Relaxed structures from a DFT study of AlMe2Cl adsorbed on bare tetragonal SrTiO3(001), SrO-ended

They can include metastable forms and reference structures, such as a clean host or a free molecule. Learned potentials proposed many of the starting structures, and made any amorphous part.

A slab (AlC2ClH6O56Sr24Ti16), relaxed in r2SCAN+rVV10 with the first 40 atoms held:
106
Lattice="11.0046 0 0 0 11.0046 0 0 0 29" pbc="T T F"
O 5.495 0.001 5
O 10.998 0.001 5
O 2.754 2.752 5
O 8.257 2.752 5
O 5.495 5.503 5
O 10.998 5.503 5
O 2.754 8.255 5
O 8.257 8.255 5
Sr 2.751 0.003 5.193
Sr 8.253 0.003 5.193
Sr 5.499 2.754 5.193
Sr 11.001 2.754 5.193
Sr 2.751 5.505 5.193
Sr 8.253 5.505 5.193
Sr 5.499 8.256 5.193
Sr 11.001 8.256 5.193
Ti 5.501 0.002 6.918
Ti 11.003 0.002 6.918
Ti 2.749 2.753 6.918
Ti 8.252 2.753 6.918
Ti 5.501 5.505 6.918
Ti 11.003 5.505 6.918
Ti 2.749 8.256 6.918
Ti 8.252 8.256 6.918
O 4.061 1.313 6.957
O 9.564 1.313 6.957
O 1.31 1.441 6.95
O 6.812 1.441 6.95
O 4.188 4.064 6.958
O 9.69 4.064 6.958
O 1.437 4.192 6.951
O 6.939 4.192 6.951
O 4.061 6.816 6.957
O 9.564 6.816 6.957
O 1.31 6.943 6.95
O 6.812 6.943 6.95
O 4.188 9.567 6.958
O 9.69 9.567 6.958
O 1.437 9.694 6.951
O 6.939 9.694 6.951
Sr 2.755 0.044 8.928
Sr 8.25 0.003 8.924
Sr -0.001 2.758 8.92
O 2.735 2.756 8.91
Sr 5.503 2.752 8.92
O 8.233 2.765 8.895
O 0.03 5.521 8.917
Sr 2.747 5.456 8.928
O 5.497 5.513 8.909
Sr 8.249 5.5 8.919
Sr 5.55 8.254 8.925
O 8.244 8.259 8.91
Sr 10.961 8.259 8.931
O 0.041 10.965 8.917
O 5.483 10.976 8.917
O 2.72 8.281 8.972
O 9.692 1.456 10.8
O 9.557 4.2 10.846
Ti 2.755 8.243 10.832
Ti 5.496 0.001 10.936
Ti 10.996 0.005 10.936
O 1.45 1.299 10.88
O 6.943 1.311 10.85
O 4.191 1.441 10.856
Ti 2.747 2.74 10.925
Ti 8.252 2.747 10.89
O 1.307 4.06 10.895
O 6.809 4.062 10.864
O 4.06 4.188 10.868
Ti 5.5 5.497 10.92
Ti 10.997 5.505 10.933
O 6.947 6.813 10.876
O 4.188 6.955 10.881
O 9.7 6.953 10.863
Ti 8.257 8.253 10.924
O 6.812 9.566 10.89
O 9.566 9.693 10.87
O 1.455 6.824 10.954
O 1.326 9.545 11.044
O 4.042 9.684 10.964
Sr 5.511 2.745 12.648
Sr 8.25 5.483 12.648
Sr 2.727 0.042 12.723
Sr 8.251 0.025 12.659
Sr 10.964 2.747 12.657
Sr 2.752 5.437 12.679
Sr 5.556 8.239 12.674
Sr 10.946 8.254 12.728
O 5.527 0.07 12.824
O 10.884 0.122 12.798
O 2.769 2.73 12.826
O 8.266 2.744 12.805
O 5.514 5.485 12.817
O 10.933 5.485 12.824
O 8.275 8.244 12.827
O 2.873 8.124 13.017
Al 2.948 8.053 14.757
H 1.416 5.895 15.089
H 5.104 9.59 15.078
Cl 1.412 9.587 15.316
H 3.116 5.497 15.434
H 5.505 7.893 15.433
C 2.359 6.294 15.489
C 4.707 8.648 15.484
H 2.184 6.43 16.561
H 4.572 8.83 16.555

A slab (AlC2ClH6O56Sr24Ti16), relaxed in r2SCAN+rVV10 with the first 40 atoms held:
106
Lattice="11.0046 0 0 0 11.0046 0 0 0 29" pbc="T T F"
O 5.495 0.001 5
O 10.998 0.001 5
O 2.754 2.752 5
O 8.257 2.752 5
O 5.495 5.503 5
O 10.998 5.503 5
O 2.754 8.255 5
O 8.257 8.255 5
Sr 2.751 0.003 5.193
Sr 8.253 0.003 5.193
Sr 5.499 2.754 5.193
Sr 11.001 2.754 5.193
Sr 2.751 5.505 5.193
Sr 8.253 5.505 5.193
Sr 5.499 8.256 5.193
Sr 11.001 8.256 5.193
Ti 5.501 0.002 6.918
Ti 11.003 0.002 6.918
Ti 2.749 2.753 6.918
Ti 8.252 2.753 6.918
Ti 5.501 5.505 6.918
Ti 11.003 5.505 6.918
Ti 2.749 8.256 6.918
Ti 8.252 8.256 6.918
O 4.061 1.313 6.957
O 9.564 1.313 6.957
O 1.31 1.441 6.95
O 6.812 1.441 6.95
O 4.188 4.064 6.958
O 9.69 4.064 6.958
O 1.437 4.192 6.951
O 6.939 4.192 6.951
O 4.061 6.816 6.957
O 9.564 6.816 6.957
O 1.31 6.943 6.95
O 6.812 6.943 6.95
O 4.188 9.567 6.958
O 9.69 9.567 6.958
O 1.437 9.694 6.951
O 6.939 9.694 6.951
Sr 2.793 0.006 8.924
O 5.513 0.002 8.907
Sr 8.206 -0.001 8.929
O 2.709 2.725 8.919
O 8.264 2.73 8.911
Sr 5.503 2.756 8.921
Sr 10.999 2.803 8.93
O 0.017 5.504 8.911
Sr 2.749 5.506 8.922
O 5.508 5.504 8.896
Sr 8.25 5.502 8.921
Sr 0.001 8.207 8.929
O 2.707 8.277 8.919
Sr 5.505 8.251 8.921
O 8.262 8.276 8.912
O 0.02 0.001 8.971
Ti 10.994 -0.001 10.829
O 4.059 4.196 10.834
O 4.192 6.944 10.835
Ti 5.501 -0.001 10.918
O 6.933 1.317 10.887
O 4.18 1.434 10.856
O 9.703 1.43 10.932
Ti 2.753 2.756 10.933
Ti 8.251 2.754 10.931
O 1.308 4.061 10.898
O 6.808 4.064 10.85
O 9.566 4.194 10.857
Ti 5.503 5.501 10.893
Ti 11.001 5.502 10.934
O 1.438 6.819 10.898
O 6.941 6.811 10.851
O 9.697 6.944 10.861
Ti 2.755 8.249 10.932
Ti 8.252 8.248 10.929
O 6.81 9.565 10.884
O 4.054 9.7 10.851
O 9.575 9.705 10.931
O 1.417 1.298 10.994
O 1.295 9.585 10.992
Sr 5.501 2.765 12.656
Sr 10.996 2.782 12.702
Sr 2.779 5.5 12.66
Sr 8.239 5.499 12.656
Sr 5.503 8.231 12.658
Sr 10.987 8.216 12.704
Sr 2.818 10.995 12.668
Sr 8.191 10.999 12.707
O 2.841 2.8 12.82
O 8.232 2.815 12.811
O 5.489 5.504 12.806
O 10.979 5.503 12.831
O 2.846 8.218 12.82
O 8.235 8.193 12.811
O 5.457 11.003 12.817
O 10.908 0 13.043
Al 10.996 0.001 14.789
H 1.705 2.072 14.925
H 1.699 8.931 14.928
C 0.815 1.696 15.451
H 0.09 2.523 15.496
H 0.082 8.483 15.497
C 0.81 9.308 15.453
Cl 8.895 0.006 15.574
H 1.117 1.556 16.494
H 1.11 9.448 16.497

The free adsorbate (AlC2ClH6), relaxed in r2SCAN+rVV10:
10
AlC2ClH6
Al -0.407 -0.416 -0.121
C 1.429 -1.012 0.046
H 1.668 -1.797 -0.675
H 1.608 -1.44 1.037
H 2.145 -0.198 -0.084
C -1.036 1.409 0.039
H -0.226 2.139 -0.018
H -1.544 1.562 0.996
H -1.768 1.651 -0.735
Cl -1.867 -1.899 -0.485
